Relaxed surfaces of MgNiSi2 (P21/m)

Miller indices refer to the conventional cell with roughly a = 3.7 Å, b = 3.7 Å, c = 8.9 Å, beta = 97.3°. A slab's termination, or an adsorbate's site, needn't be the most stable one. Unless it was free, the lattice is the bulk crystal's, which may come from another functional.

A (11-2) slab with H added as an adsorbate (1 H, 8 Mg, 8 Ni and 16 Si atoms), relaxed in RPBE with the first 17 atoms held:
33
Lattice="5.2538 0 0 -0.8025 9.9377 0 0 0 22.451" pbc="T T F"
Ni 4.834 4.335 6.196
Mg 2.158 3.497 6.349
Si 0.973 0.358 6.395
Si 3.566 6.201 6.414
Si 1.021 6.113 6.486
Mg 2.447 8.762 6.518
Si 4.695 2.141 6.592
Ni -0.252 8.059 6.991
Si 2.872 1.208 8.012
Ni 2.412 5.352 8.373
Mg -0.279 4.45 8.804
Si 1.038 7.227 8.793
Si 3.676 7.285 8.784
Mg 0.286 0.216 8.971
Si 2.29 3.223 9.233
Ni 2.28 9.15 9.316
Ni -0.264 6.585 10.635
Si 0.614 2.546 10.705
Mg 3.218 1.353 11.181
Mg 2.315 5.584 11.176
Si 1.093 8.442 11.206
Si 3.664 8.469 11.162
Ni 0.579 0.422 11.535
Si -0.337 4.474 11.688
Ni 2.475 7.718 13.042
Mg -0.131 6.872 13.397
Mg 0.763 2.349 13.536
Si 3.514 3.706 13.451
Si 1.088 9.629 13.506
Si 3.845 9.608 13.485
Ni 3.313 1.486 13.821
Si 2.581 5.739 14.158
H 1.925 5.407 15.487

A (11-2) slab with H added as an adsorbate (1 H, 8 Mg, 8 Ni and 16 Si atoms), relaxed in RPBE with the first 17 atoms held:
33
Lattice="5.2538 0 0 -0.8025 9.9377 0 0 0 22.451" pbc="T T F"
Ni 4.834 4.335 6.196
Mg 2.158 3.497 6.349
Si 0.973 0.358 6.395
Si 3.566 6.201 6.414
Si 1.021 6.113 6.486
Mg 2.447 8.762 6.518
Si 4.695 2.141 6.592
Ni -0.252 8.059 6.991
Si 2.872 1.208 8.012
Ni 2.412 5.352 8.373
Mg -0.279 4.45 8.804
Si 1.038 7.227 8.793
Si 3.676 7.285 8.784
Mg 0.286 0.216 8.971
Si 2.29 3.223 9.233
Ni 2.28 9.15 9.316
Ni -0.264 6.585 10.635
Si 0.551 2.58 10.738
Mg 2.552 5.597 10.958
Mg 3.123 1.319 11.116
Si 0.97 8.511 11.151
Si 3.594 8.454 11.167
Ni 0.426 0.454 11.594
Si -0.043 4.58 11.978
Ni 2.234 7.66 12.946
Si 1.749 5.417 13.46
Mg -0.476 6.972 13.462
Si 3.69 9.517 13.515
Si 1.008 9.62 13.47
Mg 0.728 2.301 13.597
Ni 3.265 1.459 13.744
Si 3.478 3.744 13.721
H 4.101 4.412 14.952

A (11-2) slab (8 Mg, 8 Ni and 16 Si atoms), relaxed in RPBE with the first 17 atoms held:
32
Lattice="5.2538 0 0 -0.8025 9.9377 0 0 0 22.451" pbc="T T F"
Ni 4.834 4.335 6.196
Mg 2.158 3.497 6.349
Si 0.973 0.358 6.395
Si 3.566 6.201 6.414
Si 1.021 6.113 6.486
Mg 2.447 8.762 6.518
Si 4.695 2.141 6.592
Ni -0.252 8.059 6.991
Si 2.872 1.208 8.012
Ni 2.412 5.352 8.373
Mg -0.279 4.45 8.804
Si 1.038 7.227 8.793
Si 3.676 7.285 8.784
Mg 0.286 0.216 8.971
Si 2.29 3.223 9.233
Ni 2.28 9.15 9.316
Ni -0.264 6.585 10.635
Si 0.528 2.58 10.712
Mg 2.533 5.582 10.979
Mg 3.1 1.358 11.146
Si 0.978 8.507 11.157
Si 3.596 8.453 11.163
Ni 0.411 0.449 11.571
Si -0.057 4.591 11.937
Ni 2.269 7.681 12.958
Si 3.382 3.663 13.375
Mg -0.437 6.965 13.438
Si 3.708 9.538 13.528
Si 0.995 9.627 13.462
Mg 0.662 2.305 13.593
Si 1.852 5.447 13.564
Ni 3.238 1.466 13.757

A (11-2) slab with CO added as an adsorbate (1 C, 8 Mg, 8 Ni, 1 O and 16 Si atoms), relaxed in RPBE with the first 17 atoms held:
34
Lattice="5.2538 0 0 -0.8025 9.9377 0 0 0 22.451" pbc="T T F"
Ni 4.834 4.335 6.196
Mg 2.158 3.497 6.349
Si 0.973 0.358 6.395
Si 3.566 6.201 6.414
Si 1.021 6.113 6.486
Mg 2.447 8.762 6.518
Si 4.695 2.141 6.592
Ni -0.252 8.059 6.991
Si 2.872 1.208 8.012
Ni 2.412 5.352 8.373
Mg -0.279 4.45 8.804
Si 1.038 7.227 8.793
Si 3.676 7.285 8.784
Mg 0.286 0.216 8.971
Si 2.29 3.223 9.233
Ni 2.28 9.15 9.316
Ni -0.264 6.585 10.635
Si 0.55 2.58 10.732
Mg 2.518 5.607 10.987
Si 0.991 8.486 11.148
Mg 3.123 1.379 11.242
Si 3.604 8.46 11.158
Ni 0.46 0.435 11.522
Si -0.061 4.598 11.956
Ni 2.267 7.722 12.974
Si 3.301 3.644 13.251
Mg -0.442 7.001 13.442
Si 0.951 9.626 13.444
Si 3.677 9.606 13.487
Mg 0.573 2.273 13.591
Si 1.859 5.474 13.584
Ni 3.141 1.504 14.07
C 2.956 1.691 15.837
O 2.856 1.794 16.989
